Relaxed point defects in Cu2HgSiSe2S2 (C2)

Each is one defect in a periodic cell, named by the atoms that it adds and removes. Nearby atoms may have rearranged, and its site needn't be the most stable one. Unless it was free, the lattice is the bulk crystal's, which may come from another functional.

Cu in place of one Se atom (Cu13Hg6S12Se11Si6, charge -2, atomic moments summing to 0.8 μB), loosely relaxed in r2SCAN:
48
Lattice="3.3774 -8.4078 4.9871 3.3774 8.4078 4.9871 -5.1453 0 9.9773" pbc="T T T"
S 0.508 1.381 2.048
Cu 1.111 -2.734 3.443
Cu 1.482 2.627 3.658
Se -0.527 -1.091 4.191
Hg 2.055 4.86 5.162
Se 1.352 -3.922 5.525
Se 1.372 1.548 5.827
Cu -0.403 -0.076 6.379
S 3.863 -1.507 6.945
S -2.132 1.231 7.049
S 3.826 4.072 6.972
Si 2.124 -2.807 7.416
Si 2.043 -8.087 7.53
Si -3.835 0.073 7.552
Si 2.141 2.881 7.588
S 0.307 -1.624 7.854
S 0.416 4.044 8.129
Cu 4.564 -0.034 8.515
Cu -1.582 -2.731 8.608
Cu -1.447 2.765 8.599
Cu 3.199 -3.824 9.041
Se -3.461 -1.343 9.265
Se 2.867 1.563 9.29
Hg 0.86 -0.137 9.838
Hg 0.903 5.744 10.085
Hg 1.46 -4.92 10.428
Se -1.099 1.489 10.636
Se -1.144 -3.944 10.686
Se 4.717 -0.933 10.783
Cu -2.974 -0.012 11.209
Cu 3.111 -2.919 11.402
Cu 3.201 2.776 11.387
S 1.338 -1.532 12.024
S 1.378 4.045 11.987
Si -0.38 2.873 12.335
Si -0.485 -2.646 12.433
S -2.099 4.03 12.688
S -2.212 -1.449 12.87
S 3.837 1.547 13.179
Cu 2.065 0.111 13.518
Se 0.252 -3.95 14.194
Se 0.297 1.667 14.178
Hg -1.783 -5.544 14.928
Hg -1.681 0.073 14.958
Se 2.224 -1.111 15.649
Cu 0.53 -2.726 16.275
Cu 0.528 2.852 16.31
S 1.165 1.298 17.876

Cu in place of one Hg atom (Cu13Hg5S12Se12Si6, charge -1), relaxed in r2SCAN:
48
Lattice="3.3774 -8.4078 4.9871 3.3774 8.4078 4.9871 -5.1453 0 9.9773" pbc="T T T"
S 0.426 1.367 1.872
Cu 1.111 2.777 3.526
Cu 1.158 -2.873 3.655
Se -0.522 -1.157 4.215
Se 1.565 -4.118 5.68
Se 1.361 1.635 5.695
Cu -0.311 -0.036 6.367
S 3.863 -1.532 7.023
S -2.101 1.255 7.021
S 3.828 4.071 7.026
Si 2.135 -8.247 7.434
Si 2.115 -2.74 7.415
Si 2.073 2.915 7.48
S 0.352 -1.588 7.905
S 0.315 4.058 7.972
Cu -1.448 -2.851 8.584
Cu 4.543 0.008 8.586
Cu -1.524 2.807 8.605
Se 2.823 -3.982 9.23
Se -3.119 -1.18 9.238
Se 2.797 1.611 9.234
Hg 0.809 -5.571 9.968
Hg 0.808 -0.028 9.969
Hg 0.808 5.715 9.969
Se -1.202 -3.988 10.72
Se 4.741 -1.185 10.708
Se -1.176 1.605 10.715
Cu 3.136 2.806 11.346
Cu 3.06 -2.849 11.368
Cu -2.932 0.007 11.362
S 1.263 -1.582 12.042
S 1.301 4.063 11.974
Si -0.516 -8.245 12.51
Si -0.496 -2.739 12.53
Si -0.452 2.915 12.464
S -2.247 -1.534 12.922
S 3.719 1.252 12.924
S -2.212 4.065 12.921
Cu 1.925 -0.035 13.586
Se 0.049 -4.118 14.266
Se 0.26 1.64 14.253
Cu -1.767 -5.693 14.962
Hg -1.762 0.026 14.959
Hg -1.763 5.65 14.957
Se 2.141 -1.164 15.736
Cu 0.451 -2.881 16.293
Cu 0.498 2.776 16.424
S 1.19 1.365 18.076

Hg in place of one S atom (Cu12Hg7S11Se12Si6, charge +2), loosely relaxed in r2SCAN:
48
Lattice="3.3774 -8.4078 4.9871 3.3774 8.4078 4.9871 -5.1453 0 9.9773" pbc="T T T"
Hg 0.701 1.37 2.042
Cu 1.091 -2.836 3.593
Cu 1.363 3.155 3.973
Se -0.576 -1.195 4.227
Hg 3.362 0.007 5.02
Hg 3.363 5.617 5.076
Se 1.328 -4.01 5.717
Se 1.348 1.595 5.736
Cu -0.36 -0.06 6.337
S 3.847 -1.565 7.019
S -2.099 1.243 7.04
S 3.849 4.025 7.034
Si 2.083 -2.697 7.464
Si 2.083 2.896 7.505
S 0.316 -1.558 7.907
S 0.354 4.088 7.96
Cu -1.434 2.819 8.522
Cu -1.445 -2.835 8.596
Cu 4.457 -0.053 8.598
Se 2.734 -4.032 9.225
Se -3.164 -1.234 9.249
Se 2.805 1.598 9.256
Hg 0.802 -0.009 9.945
Hg 0.729 -5.633 10.016
Hg 0.81 5.593 10.044
Se -1.232 -3.999 10.714
Se 4.671 -1.241 10.687
Se -1.188 1.693 10.661
Cu -2.387 -0.203 11.226
Cu 3.006 -2.908 11.341
Cu 3.032 2.741 11.366
S 1.278 -1.543 11.992
S 1.29 4.043 12.033
Si -0.475 -8.306 12.485
Si -0.461 -2.711 12.454
Si 5.282 0.002 12.487
Si -0.47 2.914 12.496
S 3.63 1.25 12.947
S -2.181 4.165 12.869
S -2.224 -1.574 12.962
Cu 1.839 -0.022 13.575
Se 0.296 -3.963 14.228
Se 0.2 1.611 14.253
Hg -1.872 -5.372 14.656
Se 2.212 -1.156 15.675
Cu 0.526 -2.745 16.295
Cu 0.496 2.744 16.381
S 1.107 1.204 17.933

Hg in place of one S atom (Cu12Hg7S11Se12Si6, charge -2), loosely relaxed in r2SCAN:
48
Lattice="3.3774 -8.4078 4.9871 3.3774 8.4078 4.9871 -5.1453 0 9.9773" pbc="T T T"
Hg 1.327 1.17 2.655
Cu 1.105 -2.783 3.665
Cu 1.416 3.364 4.116
Se -0.646 -1.19 4.201
Hg 3.09 0.036 4.805
Hg 3.288 5.71 5.111
Hg 3.42 -6.149 5.441
Se 1.415 -4 5.706
Se 1.287 1.756 5.887
Cu -0.387 -0.061 6.297
S 3.756 -1.512 6.897
S -2.144 1.249 6.994
S 3.834 4.108 7.065
Si 2.084 -8.138 7.365
Si 2.031 -2.68 7.402
Si 2.059 3.006 7.609
S 0.299 -1.504 7.909
S 0.305 4.141 8.048
Cu 4.464 -0.072 8.479
Cu -1.532 2.85 8.515
Cu -1.464 -2.796 8.592
Se 2.698 -3.961 9.223
Se -3.208 -1.203 9.159
Se 2.884 1.672 9.264
Hg 0.749 -5.744 9.814
Hg 0.907 -0.008 9.941
Hg 0.882 5.696 10.116
Se -1.158 -4.071 10.626
Se 4.617 -1.176 10.632
Se -1.057 1.7 10.61
Cu -2.235 -0.271 11.082
Cu 3.066 -2.868 11.373
Cu 3.106 2.809 11.39
S 1.257 -1.603 11.969
S 1.308 4.032 12.054
Si -0.425 -2.845 12.433
Si -0.465 2.937 12.472
S -2.184 -1.703 12.791
S 3.501 1.158 12.888
S -2.124 4.252 12.867
Cu 1.713 -0.069 13.564
Se 0.091 -4.102 14.201
Se 0.089 1.614 14.248
Se 2.123 -1.206 15.645
Cu 0.379 -2.822 16.205
Cu 0.455 2.821 16.326
Si 2.811 0.13 17.371
S 1.081 1.243 17.819

Hg in place of one S atom (Cu12Hg7S11Se12Si6, charge -4), loosely relaxed in r2SCAN:
48
Lattice="3.3774 -8.4078 4.9871 3.3774 8.4078 4.9871 -5.1453 0 9.9773" pbc="T T T"
Hg 1.23 1.167 2.901
Cu 1.202 -2.717 3.905
Cu 1.65 3.46 4.205
Se -0.568 -1.066 4.256
Hg 2.984 -0.168 4.88
Hg 3.009 5.44 5.05
Se 1.664 -4.146 5.808
Se 1.424 1.861 5.974
Cu -0.272 0.058 6.34
S 3.817 -1.49 7.04
S -2.136 1.243 7.007
S 3.944 4.066 7.414
Si 1.915 -7.813 7.521
Si 2.126 -2.745 7.482
Si 2.139 3.064 7.754
S 0.347 -1.572 7.857
S 0.307 4.164 8.099
Cu -1.489 -2.793 8.452
Cu 4.591 -0.042 8.604
Cu -1.554 2.867 8.553
Se -3.326 -1.337 9.003
Se 2.836 -3.895 9.358
Se 2.895 1.635 9.355
Hg 0.867 -5.6 9.93
Hg 1.056 -0.143 9.888
Hg 0.971 5.765 10.04
Se -1.223 -4.037 10.515
Se -0.968 1.472 10.474
Se 4.615 -0.891 10.866
Cu -2.695 -0.145 10.934
Cu 3.171 2.848 11.442
Cu 3.15 -2.726 11.488
S 1.254 4.008 11.94
S 1.212 -1.623 11.996
Si -0.531 -2.829 12.321
Si -0.527 2.85 12.263
S -2.314 3.929 12.333
S -2.263 -1.658 12.636
S 3.319 1.295 13.097
Cu 1.523 -0.009 13.557
Se -0.032 -4.091 14.091
Se -0.08 1.663 14.172
Hg -1.282 -6.649 15.235
Se 2.14 -1.229 15.545
Cu 0.322 -2.723 16.061
Cu 0.384 2.88 16.221
Si 2.825 0.075 17.298
S 1.095 1.24 17.662

Hg in place of one S atom (Cu12Hg7S11Se12Si6, charge +1, atomic moments summing to 0.7 μB), loosely relaxed in r2SCAN:
48
Lattice="3.3774 -8.4078 4.9871 3.3774 8.4078 4.9871 -5.1453 0 9.9773" pbc="T T T"
Hg 0.686 1.426 2.028
Cu 1.1 -2.848 3.598
Cu 1.362 3.184 3.981
Se -0.609 -1.27 4.282
Hg 3.34 -0.005 5.018
Hg 3.337 5.657 5.082
Se 1.353 -4.018 5.715
Se 1.337 1.6 5.73
Cu -0.379 -0.062 6.342
S 3.826 -1.564 7.027
S -2.119 1.249 7.024
S 3.856 4.032 7.017
Si 2.066 -2.71 7.461
Si 2.09 2.907 7.495
S 0.308 -1.56 7.91
S 0.352 4.071 7.954
Cu -1.449 2.806 8.509
Cu -1.455 -2.839 8.594
Cu 4.482 -0.063 8.6
Se 2.721 -4.018 9.245
Se -3.169 -1.225 9.229
Se 2.825 1.609 9.237
Hg 0.801 0.03 9.91
Hg 0.714 -5.659 9.959
Hg 0.791 5.566 10.081
Se -1.22 -4 10.706
Se 4.663 -1.233 10.71
Se -1.18 1.702 10.659
Cu -2.393 -0.2 11.207
Cu 2.994 -2.882 11.372
Cu 3.066 2.721 11.372
S 1.254 -1.509 11.948
S 1.311 4.006 12.05
Si -0.46 -2.686 12.432
Si -0.497 -8.299 12.466
Si 5.358 0.001 12.525
Si -0.469 2.911 12.499
S -2.238 -1.567 12.943
S 3.625 1.202 12.949
S -2.157 4.184 12.884
Cu 1.824 -0.043 13.572
Se 0.338 -3.906 14.18
Se 0.18 1.599 14.255
Hg -1.726 -5.422 14.786
Se 2.182 -1.17 15.681
Cu 0.48 -2.77 16.299
Cu 0.501 2.749 16.369
S 1.116 1.229 17.929

Hg in place of one S atom (Cu12Hg7S11Se12Si6, charge -1, atomic moments summing to 0.7 μB), relaxed in r2SCAN:
48
Lattice="3.3774 -8.4078 4.9871 3.3774 8.4078 4.9871 -5.1453 0 9.9773" pbc="T T T"
Hg 1.375 1.217 2.589
Cu 1.099 -2.731 3.564
Se -0.588 -1.05 4.079
Cu 1.419 3.357 4.092
Hg 3.237 0.003 4.928
Hg 3.304 5.677 5.121
Hg 2.991 -6.214 5.524
Se 1.335 -3.903 5.659
Se 1.342 1.711 5.832
Cu -0.376 -0.052 6.271
S 3.803 -1.546 6.955
S -2.131 1.237 7.011
S 3.838 4.074 7.068
Si 2.031 -2.672 7.409
Si 2.064 2.96 7.592
S 0.312 -1.48 7.91
S 0.32 4.11 8.038
Cu 4.505 -0.061 8.508
Cu -1.546 2.865 8.529
Cu -1.454 -2.768 8.592
Se 2.682 -3.999 9.199
Se -3.206 -1.201 9.205
Se 2.845 1.611 9.258
Hg 0.719 -5.737 9.889
Hg 0.889 -0.088 10.025
Hg 0.954 5.766 10.035
Se 4.589 -1.224 10.626
Se -1.019 1.72 10.61
Se -1.186 -4.04 10.65
Cu -2.182 -0.251 11.093
Cu 3.063 2.842 11.324
Cu 3.041 -2.932 11.359
S 1.303 4.098 12.029
S 1.274 -1.666 12.063
Si 5.381 0.3 12.218
Si -0.449 -2.879 12.502
Si -0.443 2.966 12.464
S -2.154 -1.637 12.852
S 3.516 1.23 12.86
S -2.119 4.254 12.857
Cu 1.788 -0.056 13.577
Se 0.131 1.618 14.221
Se -0.021 -4.216 14.255
Se 2.155 -1.219 15.653
Cu 0.403 -2.84 16.164
Cu 0.466 2.8 16.324
Si 2.829 0.11 17.398
S 1.114 1.255 17.846

Hg in place of one S atom (Cu12Hg7S11Se12Si6, charge -3, atomic moments summing to 0.7 μB), loosely relaxed in r2SCAN:
48
Lattice="3.3774 -8.4078 4.9871 3.3774 8.4078 4.9871 -5.1453 0 9.9773" pbc="T T T"
Hg 1.239 1.179 2.879
Cu 1.183 -2.776 3.822
Cu 1.599 3.463 4.234
Se -0.59 -1.131 4.256
Hg 3.028 -0.101 4.836
Hg 3.088 5.536 5.068
Se 1.63 -4.137 5.765
Se 1.369 1.821 5.969
Cu -0.335 0.014 6.342
S 3.785 -1.496 6.972
S -2.156 1.245 7.012
S 3.872 4.107 7.257
Si 2.095 -2.739 7.443
Si 1.982 -7.932 7.531
Si 2.092 3.049 7.717
S 0.334 -1.561 7.873
S 0.286 4.165 8.075
Cu -1.479 -2.799 8.505
Cu -1.572 2.873 8.544
Cu 4.523 -0.064 8.556
Se -3.3 -1.309 9.053
Se 2.794 -3.922 9.313
Se 2.907 1.667 9.332
Hg 0.819 -5.655 9.888
Hg 1.019 -0.075 9.879
Hg 0.912 5.728 10.057
Se -1.197 -4.054 10.549
Se -0.991 1.556 10.515
Se 4.64 -0.973 10.791
Cu -2.622 -0.128 10.97
Cu 3.132 -2.755 11.434
Cu 3.178 2.837 11.443
S 1.22 -1.603 11.955
S 1.295 4.017 11.971
Si -0.505 -2.815 12.34
Si -0.48 2.874 12.331
S -2.207 4.077 12.554
S -2.252 -1.661 12.662
S 3.377 1.227 13.032
Cu 1.561 -0.03 13.545
Se -0.007 -4.071 14.119
Se -0.015 1.66 14.214
Hg -1.293 -6.569 15.247
Se 2.127 -1.225 15.559
Cu 0.339 -2.766 16.104
Cu 0.418 2.871 16.285
Si 2.808 0.077 17.311
S 1.075 1.219 17.705

Hg in place of one Se atom (Cu12Hg7S12Se11Si6, charge +2), loosely relaxed in r2SCAN:
48
Lattice="3.3774 -8.4078 4.9871 3.3774 8.4078 4.9871 -5.1453 0 9.9773" pbc="T T T"
S 0.465 1.288 1.972
Cu 1.135 -2.795 3.529
Cu 1.381 2.528 3.588
Se -0.542 -1.169 4.245
Se 1.363 -3.961 5.667
Se 1.353 1.615 5.747
Cu -0.323 -0.045 6.377
S 3.866 -1.512 6.971
S 3.898 4.067 6.983
S -2.06 1.229 7.096
Si 2.066 -2.575 7.322
Si 2.115 -8.294 7.47
Si 2.144 2.947 7.476
S 0.361 4.056 7.949
S 0.344 -1.51 7.965
Cu 4.496 0.004 8.507
Cu -1.461 -2.775 8.552
Cu -1.426 2.788 8.613
Se 2.855 1.649 9.223
Hg 2.898 -4.036 9.32
Se -3.126 -1.174 9.269
Hg 0.824 0.127 9.96
Hg 0.803 5.682 9.994
Hg 0.602 -5.8 10.076
Se -1.129 -3.946 10.658
Se 4.775 -1.152 10.653
Se -1.197 1.644 10.72
Cu 3.053 2.817 11.341
Cu -2.878 0.013 11.368
Cu 3.196 -2.632 11.666
S 1.295 -1.479 11.976
S 1.283 4.102 11.99
Si -0.482 -8.309 12.499
Si -0.43 -2.673 12.462
Si -0.458 2.943 12.464
S -2.207 -1.541 12.899
S 3.739 1.3 12.896
S -2.244 4.081 12.942
Cu 1.977 0.006 13.572
Se 0.293 -3.961 14.212
Se 0.287 1.653 14.22
Hg -1.748 -5.51 14.889
Hg -1.751 0.096 14.86
Hg -1.719 5.643 14.971
Se 2.174 -1.159 15.702
Cu 0.491 -2.821 16.342
Cu 0.575 2.812 16.324
S 1.156 1.281 17.914

Hg in place of one Se atom (Cu12Hg7S12Se11Si6, charge -2), loosely relaxed in r2SCAN:
48
Lattice="3.3774 -8.4078 4.9871 3.3774 8.4078 4.9871 -5.1453 0 9.9773" pbc="T T T"
S 0.456 1.294 1.967
Cu 1.068 -2.784 3.512
Cu 1.604 2.389 3.546
Se -0.546 -1.091 4.214
Hg 2.908 5.473 4.842
Hg 3.312 0.194 4.898
Se 1.354 -3.984 5.569
Se 1.246 1.664 5.78
Cu -0.405 -0.099 6.402
S 3.807 -1.419 6.83
S 3.828 4.085 6.969
S -2.172 1.163 7.076
Si 2.194 -2.803 7.389
Si 2.105 2.958 7.524
Si 1.981 -8.081 7.571
S 0.332 -1.675 7.84
S 0.38 4.078 8.13
Cu -1.505 -2.836 8.602
Cu 4.469 -0.105 8.56
Cu -1.476 2.749 8.57
Se 2.839 1.614 9.237
Hg 3.706 -3.716 9.268
Se -3.366 -1.385 9.277
Hg 0.898 -0.151 9.769
Hg 0.901 5.745 10.09
Hg 1.458 -4.804 10.455
Se -1.088 1.414 10.573
Se -1.248 -3.961 10.737
Se 4.588 -0.966 10.88
Cu -2.952 -0.057 11.259
Cu 3.175 2.726 11.395
Cu 3.009 -2.739 11.697
S 1.369 4.014 11.957
S 1.203 -1.435 12.079
Si -0.36 2.795 12.265
Si -0.554 -2.644 12.445
Si -0.498 -8.376 12.523
S -2.121 3.884 12.563
S -2.285 -1.482 12.927
S 3.808 1.571 13.236
Cu 2.048 0.136 13.594
Se 0.227 -3.965 14.176
Se 0.262 1.664 14.173
Hg -1.79 -5.556 14.877
Se 2.18 -1.176 15.671
Cu 0.433 -2.754 16.275
Cu 0.481 2.77 16.356
S 1.112 1.205 17.909

Hg in place of one Se atom (Cu12Hg7S12Se11Si6, charge +1, atomic moments summing to 0.7 μB), loosely relaxed in r2SCAN:
48
Lattice="3.3774 -8.4078 4.9871 3.3774 8.4078 4.9871 -5.1453 0 9.9773" pbc="T T T"
S 0.444 1.288 1.955
Cu 1.149 -2.793 3.559
Cu 1.378 2.53 3.563
Se -0.54 -1.158 4.223
Se 1.365 -3.947 5.68
Se 1.349 1.63 5.734
Cu -0.328 -0.035 6.355
S 3.889 -1.443 6.896
S 3.891 4.071 7.002
S -2.072 1.19 7.136
Si 2.153 -2.586 7.366
Si 2.087 -8.29 7.455
Si 2.138 2.938 7.478
S 0.362 -1.519 7.912
S 0.368 4.052 7.981
Cu 4.481 0.005 8.511
Cu -1.428 -2.783 8.576
Cu -1.435 2.791 8.607
Se 2.839 1.646 9.235
Se -3.135 -1.2 9.271
Hg 2.849 -4.037 9.354
Hg 0.799 0.075 9.899
Hg 0.829 5.689 10.004
Hg 0.79 -5.719 10.122
Se 4.751 -1.172 10.646
Se -1.149 -3.965 10.678
Se -1.187 1.633 10.713
Cu -2.891 0.021 11.354
Cu 3.072 2.807 11.355
Cu 3.179 -2.639 11.695
S 1.275 -1.479 11.973
S 1.291 4.103 11.998
Si -0.453 -2.675 12.447
Si -0.487 -8.321 12.504
Si -0.453 2.941 12.452
S -2.215 -1.529 12.885
S 3.734 1.291 12.915
S -2.247 4.075 12.917
Cu 1.967 0.005 13.565
Se 0.278 -3.96 14.203
Se 0.289 1.668 14.217
Hg -1.784 -5.486 14.889
Hg -1.752 0.112 14.852
Hg -1.727 5.623 14.973
Se 2.179 -1.165 15.698
Cu 0.483 -2.812 16.333
Cu 0.56 2.8 16.344
S 1.155 1.269 17.927

Hg in place of one Se atom (Cu12Hg7S12Se11Si6, charge -1, atomic moments summing to 0.6 μB), loosely relaxed in r2SCAN:
48
Lattice="3.3774 -8.4078 4.9871 3.3774 8.4078 4.9871 -5.1453 0 9.9773" pbc="T T T"
S 0.449 1.265 1.938
Cu 1.094 -2.809 3.507
Cu 1.544 2.409 3.529
Se -0.524 -1.13 4.208
Hg 3.022 5.529 4.879
Se 1.354 -3.967 5.594
Se 1.242 1.665 5.765
Cu -0.378 -0.112 6.402
S 3.843 -1.37 6.796
S 3.826 4.071 6.952
S -2.132 1.145 7.108
Si 2.221 -2.698 7.325
Si 2.017 -8.185 7.522
Si 2.1 2.948 7.516
S 0.372 -1.64 7.881
S 0.386 4.077 8.127
Cu 4.471 -0.059 8.538
Cu -1.471 -2.837 8.59
Cu -1.469 2.762 8.582
Hg 3.46 -3.819 9.207
Se 2.838 1.621 9.241
Se -3.293 -1.353 9.266
Hg 0.851 -0.074 9.835
Hg 0.894 5.743 10.092
Hg 1.374 -4.925 10.575
Se -1.131 1.512 10.645
Se -1.242 -3.951 10.735
Se 4.608 -1.096 10.779
Cu -2.931 -0.044 11.261
Cu 3.168 2.725 11.396
Cu 2.987 -2.805 11.641
S 1.362 4.027 11.97
S 1.214 -1.453 12.054
Si -0.379 2.858 12.354
Si -0.492 -8.367 12.518
Si -0.548 -2.641 12.453
S -2.17 3.978 12.718
S -2.281 -1.481 12.919
S 3.817 1.455 13.14
Cu 2.03 0.098 13.572
Se 0.233 -3.963 14.186
Se 0.282 1.671 14.195
Hg -1.847 0.233 14.823
Hg -1.796 -5.537 14.875
Se 2.18 -1.172 15.672
Cu 0.443 -2.76 16.276
Cu 0.501 2.776 16.357
S 1.128 1.22 17.916

Hg in place of one Cu atom (Cu11Hg7S12Se12Si6, charge +1), loosely relaxed in r2SCAN:
48
Lattice="3.3774 -8.4078 4.9871 3.3774 8.4078 4.9871 -5.1453 0 9.9773" pbc="T T T"
S 0.315 1.429 2.063
Cu 1.08 -2.883 3.646
Cu 1.113 2.823 3.664
Se -0.548 -1.171 4.247
Hg 3.26 5.571 5.024
Hg 3.414 0.117 5.135
Se 1.351 1.626 5.741
Se 1.326 -4.009 5.766
Cu -0.324 -0.034 6.368
S 3.872 -1.575 7.026
S -2.11 1.249 6.987
S 3.864 4.055 7.02
Si 2.047 -8.284 7.507
Si 2.1 -2.694 7.485
Si 2.094 2.925 7.487
S 0.35 -1.531 7.932
S 0.35 4.082 7.947
Cu -1.449 2.79 8.495
Cu -1.352 -2.881 8.577
Cu 4.49 -0.043 8.576
Se -3.196 -1.346 9.07
Se 2.854 1.637 9.234
Se 2.801 -3.963 9.268
Hg 0.789 -5.553 9.949
Hg 0.942 -0.041 9.947
Hg 0.816 5.651 9.977
Se -1.017 1.71 10.626
Se -1.222 -3.977 10.726
Se 4.733 -1.156 10.714
Hg -2.866 -0.035 11.318
Cu 3.082 -2.818 11.37
Cu 3.047 2.731 11.388
S 1.281 -1.553 12.011
S 1.299 4.066 12.002
Si -0.496 -8.291 12.406
Si -0.443 -2.729 12.486
Si -0.455 2.942 12.491
S -2.244 4.042 12.924
S 3.664 1.238 12.967
S -2.185 -1.656 13.151
Cu 1.894 -0.049 13.58
Se 0.288 -4.019 14.234
Se 0.246 1.619 14.226
Hg -1.831 -5.475 14.833
Se 2.149 -1.202 15.665
Cu 0.5 -2.861 16.345
Cu 0.493 2.759 16.35
S 1.132 1.238 17.913

Si in place of one S atom (Cu12Hg6S11Se12Si7, charge -2), loosely relaxed in r2SCAN:
48
Lattice="3.3774 -8.4078 4.9871 3.3774 8.4078 4.9871 -5.1453 0 9.9773" pbc="T T T"
Si 0.724 1.202 2.217
Cu 1.114 -2.825 3.606
Cu 1.131 2.896 3.626
Se -0.614 -1.224 4.258
Hg 3.288 0.008 4.924
Hg 3.379 5.801 5.034
Hg 3.451 -5.818 5.345
Se 1.352 -3.937 5.732
Se 1.374 1.676 5.733
Cu -0.319 -0.013 6.323
S 3.828 -1.537 6.991
S -2.117 1.276 6.969
S 3.843 4.092 7.003
Si 2.121 -8.233 7.472
Si 2.063 -2.669 7.466
Si 2.115 2.918 7.507
S 0.349 -1.467 7.956
S 0.337 4.027 7.98
Cu -1.401 -2.836 8.524
Cu 4.543 -0.06 8.57
Cu -1.477 2.753 8.591
Se -3.073 -1.193 9.145
Se 2.781 -3.927 9.266
Se 2.906 1.65 9.251
Hg 0.8 -5.612 9.845
Hg 0.88 0.091 9.983
Hg 0.811 5.635 9.996
Se -1.185 -3.995 10.671
Se 4.662 -1.191 10.725
Se -1.164 1.607 10.707
Cu -2.874 -0.136 11.295
Cu 3.049 -2.849 11.427
Cu 3.115 2.78 11.399
S 1.253 -1.555 11.989
S 1.284 4.03 11.994
Si -0.502 -8.283 12.41
Si -0.458 -2.752 12.477
Si -0.498 2.935 12.467
S -2.21 -1.606 12.897
S 3.606 1.186 12.934
S -2.188 4.156 12.964
Cu 1.809 -0.057 13.585
Se 0.201 -4.043 14.205
Se 0.176 1.628 14.231
Se 2.152 -1.217 15.672
Cu 0.441 -2.865 16.304
Cu 0.485 2.807 16.338
S 1.146 1.253 17.852

Si in place of one S atom (Cu12Hg6S11Se12Si7, charge -1, atomic moments summing to 0.6 μB), loosely relaxed in r2SCAN:
48
Lattice="3.3774 -8.4078 4.9871 3.3774 8.4078 4.9871 -5.1453 0 9.9773" pbc="T T T"
Si 0.701 1.227 2.19
Cu 1.086 -2.793 3.571
Cu 1.237 2.88 3.674
Se -0.643 -1.232 4.264
Hg 3.331 0.008 4.973
Hg 3.365 5.725 5.038
Hg 3.428 -5.809 5.311
Se 1.368 -3.939 5.681
Se 1.368 1.632 5.751
Cu -0.34 -0.043 6.342
S 3.831 -1.552 7.01
S -2.119 1.261 6.996
S 3.839 4.074 7.001
Si 2.061 -2.695 7.443
Si 2.087 -8.278 7.474
Si 2.097 2.922 7.504
S 0.329 -1.517 7.955
S 0.329 4.048 7.952
Cu -1.465 -2.802 8.588
Cu 4.523 -0.048 8.571
Cu -1.499 2.799 8.557
Se 2.782 -4.003 9.215
Se -3.14 -1.15 9.228
Se 2.868 1.641 9.246
Hg 0.759 -5.627 9.903
Hg 0.883 0.027 9.971
Hg 0.769 5.615 10.002
Se -1.204 -3.996 10.687
Se 4.69 -1.197 10.704
Se -1.114 1.66 10.667
Cu -2.712 -0.026 11.337
Cu 3.064 -2.869 11.351
Cu 3.117 2.806 11.37
S 1.277 -1.569 11.987
S 1.306 4.06 12.022
Si -0.52 -8.276 12.434
Si -0.461 -2.736 12.47
Si -0.46 2.935 12.467
S -2.213 -1.578 12.917
S 3.632 1.222 12.912
S -2.166 4.146 12.93
Cu 1.853 -0.043 13.564
Se 0.177 -4.027 14.205
Se 0.191 1.618 14.226
Se 2.142 -1.196 15.681
Cu 0.447 -2.853 16.297
Cu 0.479 2.789 16.336
S 1.128 1.267 17.877

Si in place of one Se atom (Cu12Hg6S12Se11Si7, charge -2), relaxed in r2SCAN:
48
Lattice="3.3774 -8.4078 4.9871 3.3774 8.4078 4.9871 -5.1453 0 9.9773" pbc="T T T"
S 0.503 1.249 2.008
Cu 1.025 2.857 3.538
Cu 1.078 -2.822 3.573
Se -0.566 -1.15 4.232
Hg 3.27 5.592 4.939
Hg 3.323 -5.532 5.037
Hg 3.387 0.038 5.039
Se 1.351 -3.936 5.702
Se 1.368 1.629 5.703
Cu -0.358 0.018 6.354
S 3.855 -1.537 6.983
S -2.164 1.274 6.999
S 3.817 4.044 7.009
Si 2.082 -8.263 7.447
Si 2.065 2.896 7.488
Si 2.126 -2.747 7.589
S 0.306 -1.534 7.873
S 0.325 4.063 7.982
Cu -1.431 -2.828 8.612
Cu 4.478 -0.069 8.604
Cu -1.471 2.756 8.582
Se -3.18 -1.23 9.247
Si 3.063 -3.917 9.286
Se 2.796 1.607 9.253
Hg 1.143 -5.275 9.89
Hg 0.803 -0.083 9.911
Hg 0.854 5.622 10
Se -1.258 -3.993 10.743
Se 4.723 -1.208 10.738
Se -1.16 1.581 10.698
Cu 2.973 -2.899 11.299
Cu -2.875 -0.06 11.346
Cu 3.148 2.762 11.375
S 1.239 -1.552 12.036
S 1.342 4.035 12.021
Si -0.422 2.893 12.447
Si -0.477 -8.298 12.488
Si -0.532 -2.7 12.459
S 3.711 1.229 12.937
S -2.192 4.005 12.883
S -2.257 -1.526 12.967
Cu 1.934 -0.044 13.599
Se 0.218 -3.993 14.221
Se 0.254 1.617 14.237
Se 2.19 -1.205 15.712
Cu 0.492 -2.845 16.349
Cu 0.484 2.746 16.391
S 1.129 1.231 17.962

Si in place of one Se atom (Cu12Hg6S12Se11Si7, charge -1, atomic moments summing to 0.6 μB), loosely relaxed in r2SCAN:
48
Lattice="3.3774 -8.4078 4.9871 3.3774 8.4078 4.9871 -5.1453 0 9.9773" pbc="T T T"
S 0.467 1.299 2.044
Cu 1.097 -2.838 3.582
Cu 1.129 2.811 3.651
Se -0.553 -1.164 4.238
Hg 3.342 -5.549 4.971
Hg 3.33 5.624 4.968
Se 1.357 -3.976 5.706
Se 1.358 1.587 5.743
Cu -0.382 -0.02 6.381
S 3.837 -1.514 6.969
S -2.168 1.275 6.981
S 3.824 4.041 7.005
Si 2.066 -8.251 7.489
Si 2.125 -2.742 7.538
Si 2.085 2.889 7.497
S 0.307 -1.57 7.9
S 0.341 4.036 7.999
Cu -1.455 -2.857 8.614
Cu 4.481 -0.067 8.596
Cu -1.482 2.754 8.566
Se -3.156 -1.209 9.248
Si 3.054 -3.924 9.296
Se 2.81 1.604 9.26
Hg 1.108 -5.237 9.916
Hg 0.783 -0.029 9.892
Hg 0.835 5.662 10.001
Se -1.256 -4.02 10.737
Se 4.743 -1.185 10.735
Se -1.188 1.595 10.689
Cu 3.076 -2.89 11.365
Cu -2.921 -0.015 11.352
Cu 3.113 2.754 11.389
S 1.25 -1.58 11.971
S 1.306 4.044 11.997
Si -0.528 -2.706 12.444
Si -0.442 2.892 12.439
Si -0.478 -8.302 12.473
S -2.26 -1.526 12.932
S -2.195 4.04 12.901
S 3.699 1.252 12.977
Cu 1.928 -0.075 13.548
Se 0.228 -3.983 14.214
Se 0.267 1.61 14.215
Hg -1.743 0.041 14.96
Se 2.165 -1.202 15.703
Cu 0.458 -2.834 16.35
Cu 0.476 2.729 16.38
S 1.126 1.223 17.947
